Relaxed structures from a DFT study of the intrinsic stacking fault on (111) in Ge (Fd-3m)

They can include metastable forms and reference structures, such as a clean host or a free molecule. Learned potentials proposed many of the starting structures, and made any amorphous part.

The alloy (Ge144), relaxed in r2SCAN:
144
Lattice="12.0457 -6.9546 0 0 13.9091 0 -2.0076 1.1591 19.7079" pbc="T T T"
Ge 8.031 -4.636 0.414
Ge 2.008 -1.159 0.414
Ge 6.023 -1.159 0.414
Ge 10.039 -1.159 0.414
Ge 0.001 2.319 0.414
Ge 4.016 2.319 0.414
Ge 8.031 2.319 0.414
Ge 2.008 5.796 0.414
Ge 6.023 5.796 0.414
Ge 10.039 5.796 0.414
Ge 0.001 9.273 0.414
Ge 4.016 9.273 0.414
Ge 8.03 -4.636 2.892
Ge 2.007 -1.159 2.892
Ge 6.023 -1.159 2.892
Ge 10.038 -1.159 2.892
Ge 0 2.318 2.892
Ge 4.015 2.318 2.892
Ge 8.03 2.318 2.892
Ge 2.007 5.795 2.892
Ge 6.023 5.795 2.892
Ge 10.038 5.795 2.892
Ge 0 9.273 2.892
Ge 4.015 9.273 2.892
Ge 6.022 -3.478 3.713
Ge 10.037 -3.478 3.713
Ge -0.001 0 3.713
Ge 4.014 0 3.713
Ge 8.03 0 3.713
Ge 2.007 3.477 3.713
Ge 6.022 3.477 3.713
Ge 10.037 3.477 3.713
Ge -0.001 6.954 3.713
Ge 4.014 6.954 3.713
Ge 8.03 6.954 3.713
Ge 2.007 10.431 3.713
Ge 6.024 -3.478 6.171
Ge 10.04 -3.478 6.171
Ge 0.001 0 6.171
Ge 4.017 0 6.171
Ge 8.032 0 6.171
Ge 2.009 3.477 6.171
Ge 6.024 3.477 6.171
Ge 10.04 3.477 6.171
Ge 0.001 6.954 6.171
Ge 4.017 6.954 6.171
Ge 8.032 6.954 6.171
Ge 2.009 10.431 6.171
Ge 10.04 -5.796 6.988
Ge 4.017 -2.319 6.988
Ge 8.032 -2.319 6.988
Ge 2.009 1.158 6.988
Ge 6.025 1.158 6.988
Ge 10.04 1.158 6.988
Ge 0.002 4.635 6.988
Ge 4.017 4.635 6.988
Ge 8.032 4.635 6.988
Ge 2.009 8.113 6.988
Ge 6.025 8.113 6.988
Ge 0.002 11.59 6.988
Ge 10.039 -5.796 9.446
Ge 4.016 -2.318 9.446
Ge 8.031 -2.318 9.446
Ge 2.008 1.159 9.446
Ge 6.024 1.159 9.446
Ge 10.039 1.159 9.446
Ge 0.001 4.636 9.446
Ge 4.016 4.636 9.446
Ge 8.031 4.636 9.446
Ge 2.008 8.113 9.446
Ge 6.024 8.113 9.446
Ge 0.001 11.591 9.446
Ge 8.03 -4.636 10.264
Ge 2.007 -1.159 10.264
Ge 6.022 -1.159 10.264
Ge 10.037 -1.159 10.264
Ge -0.001 2.318 10.264
Ge 4.014 2.318 10.264
Ge 8.03 2.318 10.264
Ge 2.007 5.796 10.264
Ge 6.022 5.796 10.264
Ge 10.037 5.796 10.264
Ge -0.001 9.273 10.264
Ge 4.014 9.273 10.264
Ge 8.029 -4.635 12.722
Ge 2.006 -1.158 12.722
Ge 6.021 -1.158 12.722
Ge 10.036 -1.158 12.722
Ge -0.002 2.319 12.722
Ge 4.014 2.319 12.722
Ge 8.029 2.319 12.722
Ge 2.006 5.796 12.722
Ge 6.021 5.796 12.722
Ge 10.036 5.796 12.722
Ge -0.002 9.274 12.722
Ge 4.014 9.274 12.722
Ge 6.021 -3.477 13.54
Ge 10.037 -3.477 13.54
Ge -0.001 0 13.54
Ge 4.014 0 13.54
Ge 8.029 0 13.54
Ge 2.006 3.478 13.54
Ge 6.021 3.478 13.54
Ge 10.037 3.478 13.54
Ge -0.001 6.955 13.54
Ge 4.014 6.955 13.54
Ge 8.029 6.955 13.54
Ge 2.006 10.432 13.54
Ge 6.024 -3.477 15.997
Ge 10.039 -3.477 15.997
Ge 0.001 0 15.997
Ge 4.016 0 15.997
Ge 8.031 0 15.997
Ge 2.009 3.478 15.997
Ge 6.024 3.478 15.997
Ge 10.039 3.478 15.997
Ge 0.001 6.955 15.997
Ge 4.016 6.955 15.997
Ge 8.031 6.955 15.997
Ge 2.009 10.432 15.997
Ge 10.038 -5.795 16.818
Ge 4.015 -2.318 16.818
Ge 8.031 -2.318 16.818
Ge 2.008 1.159 16.818
Ge 6.023 1.159 16.818
Ge 10.038 1.159 16.818
Ge 0 4.636 16.818
Ge 4.015 4.636 16.818
Ge 8.031 4.636 16.818
Ge 2.008 8.114 16.818
Ge 6.023 8.114 16.818
Ge 0 11.591 16.818
Ge 10.037 -5.796 19.296
Ge 4.015 -2.319 19.296
Ge 8.03 -2.319 19.296
Ge 2.007 1.159 19.296
Ge 6.022 1.159 19.296
Ge 10.037 1.159 19.296
Ge -0.001 4.636 19.296
Ge 4.015 4.636 19.296
Ge 8.03 4.636 19.296
Ge 2.007 8.113 19.296
Ge 6.022 8.113 19.296
Ge -0.001 11.591 19.296
